Relaxed structures: R-3m PtCoO2(01-12) on R-3m NaScO2(0001)

2 cells of PtCoO2(01-12) on 4 of NaScO2(0001), with [2-1-10] along [1-100]; the film is strained by +2.5% and −2.9% in the plane and +0.2% along its normal. The learned potential PET-MAD placed the film on the substrate, for up to three pairs of terminations. DFT then relaxed up to 6 Å on each side of the interface, with the rest of the substrate held and the rest of the film rigid, and the same atoms of each slab alone.

The interface (10 Co, 16 Na, 52 O, 10 Pt and 16 Sc atoms), relaxed in r2SCAN+rVV10:
104
Lattice="-4.7325 -2.7323 0 3.155 -5.4646 0 0 0 48" pbc="T T F"
Na -1.631 -4.588 7.418
Na -3.209 -1.856 7.418
O -0.04 -5.489 8.72
O -1.618 -2.756 8.72
O -3.123 -5.447 8.818
O -4.701 -2.714 8.818
Sc 0.023 -3.63 9.782
Sc -1.555 -0.897 9.782
Sc -1.593 -6.383 9.906
Sc -3.17 -3.65 9.906
O 1.558 -4.566 10.943
O -0.02 -1.834 10.943
O -1.558 -4.544 10.968
O -3.135 -1.811 10.968
Na 0.009 -5.462 12.494
Na -1.569 -2.729 12.494
Na 1.569 -2.738 12.512
Na -0.008 -0.005 12.512
O -1.577 -6.375 14.08
O -3.155 -3.643 14.08
O 0 -3.643 14.08
O -1.577 -0.911 14.08
Sc -1.577 -4.554 15.19
Sc 1.577 -4.554 15.19
Sc -3.155 -1.821 15.19
Sc 0 -1.821 15.19
O 0 -5.465 16.3
O -1.577 -2.732 16.3
O 1.577 -2.732 16.3
O 0 0 16.3
Na -1.577 -6.375 17.867
Na -3.155 -3.643 17.867
Na 0 -3.643 17.867
Na -1.577 -0.911 17.867
O -1.577 -4.554 19.434
O 1.577 -4.554 19.434
O -3.155 -1.821 19.434
O 0 -1.821 19.434
Sc 0 -5.465 20.544
Sc -1.577 -2.732 20.544
Sc 1.577 -2.732 20.544
Sc 0 0 20.544
O -1.577 -6.375 21.654
O -3.155 -3.643 21.654
O 0 -3.643 21.654
O -1.577 -0.911 21.654
Na -1.591 -4.562 23.238
Na 1.59 -4.552 23.224
Na -3.166 -1.829 23.24
Na 0.009 -1.813 23.224
O -3.136 -5.453 24.803
O -0.022 -5.485 24.771
O -4.71 -2.725 24.813
O -1.599 -2.741 24.771
Sc 0.011 -3.641 25.835
Sc -1.571 -0.906 25.862
Sc -1.604 -6.394 25.978
Sc -3.177 -3.658 25.976
O 1.534 -4.574 26.906
O -0.037 -1.846 26.935
O -1.54 -4.532 26.991
O -3.104 -1.807 27.035
Na 0.015 -5.399 28.36
Na -1.484 -2.76 28.364
O -1.044 -6.473 30.316
O 1.303 -5.123 30.32
Co 3.058 -5.403 30.8
Pt -2.013 -4.822 30.842
Pt 0.357 -3.451 30.843
Co 0.681 -6.762 30.856
O -3.014 -3.091 31.276
O -0.643 -1.722 31.274
O 2.87 -5.077 32.63
O 0.504 -6.443 32.672
Co -3.233 -2.709 33.13
Co -0.862 -1.34 33.129
Pt -0.471 -4.755 33.171
Pt 1.898 -3.391 33.162
O -1.447 -3.064 33.663
O 0.921 -1.701 33.66
O -3.469 -2.296 34.979
O -1.101 -0.929 34.978
Pt -1.29 -6.067 35.497
Pt 1.077 -4.7 35.497
Co -1.685 -2.653 35.497
Co 0.682 -1.287 35.497
O -2.271 -4.367 36.019
O 0.095 -3.001 36.019
O -1.929 -2.229 37.318
O 0.437 -0.863 37.318
Pt 0.244 -5.994 37.801
Pt 2.611 -4.628 37.801
Co -2.519 -3.941 37.853
Co -0.153 -2.575 37.853
O -0.739 -4.292 38.345
O 1.627 -2.926 38.345
O -2.746 -3.54 39.717
O -0.38 -2.174 39.717
Pt -0.588 -7.277 40.114
Pt 1.778 -5.911 40.114
Co -0.917 -3.978 40.153
Co 1.449 -2.612 40.153
O -1.54 -5.632 40.649
O 0.826 -4.266 40.649

The strained slab of R-3m PtCoO2(01-12) alone (10 Co, 20 O and 10 Pt atoms), relaxed in r2SCAN+rVV10:
40
Lattice="-4.7325 -2.7323 0 3.155 -5.4646 0 0 0 24" pbc="T T F"
O -1.049 -6.483 6.827
O 1.317 -5.117 6.827
Co 0.69 -6.763 7.33
Co 3.056 -5.396 7.33
Pt -2.002 -4.832 7.356
Pt 0.364 -3.466 7.356
O -3.004 -3.096 7.78
O -0.638 -1.73 7.78
O 0.507 -6.445 9.148
O 2.873 -5.079 9.148
Co -3.227 -2.71 9.628
Co -0.861 -1.344 9.628
Pt -0.467 -4.758 9.67
Pt 1.899 -3.392 9.67
O -1.443 -3.068 10.164
O 0.923 -1.702 10.164
O -3.467 -2.295 11.48
O -1.101 -0.929 11.48
Pt -1.288 -6.066 11.998
Pt 1.078 -4.7 11.998
Co -1.683 -2.653 11.999
Co 0.683 -1.286 11.999
O -2.27 -4.367 12.52
O 0.097 -3 12.52
O -1.928 -2.229 13.819
O 0.439 -0.863 13.819
Pt 0.246 -5.994 14.302
Pt 2.612 -4.628 14.302
Co -2.518 -3.941 14.354
Co -0.151 -2.575 14.354
O -0.737 -4.292 14.846
O 1.629 -2.926 14.846
O -2.744 -3.54 16.219
O -0.378 -2.174 16.219
Pt -0.586 -7.277 16.615
Pt 1.78 -5.911 16.615
Co -0.915 -3.978 16.654
Co 1.451 -2.612 16.654
O -1.539 -5.632 17.15
O 0.828 -4.266 17.15
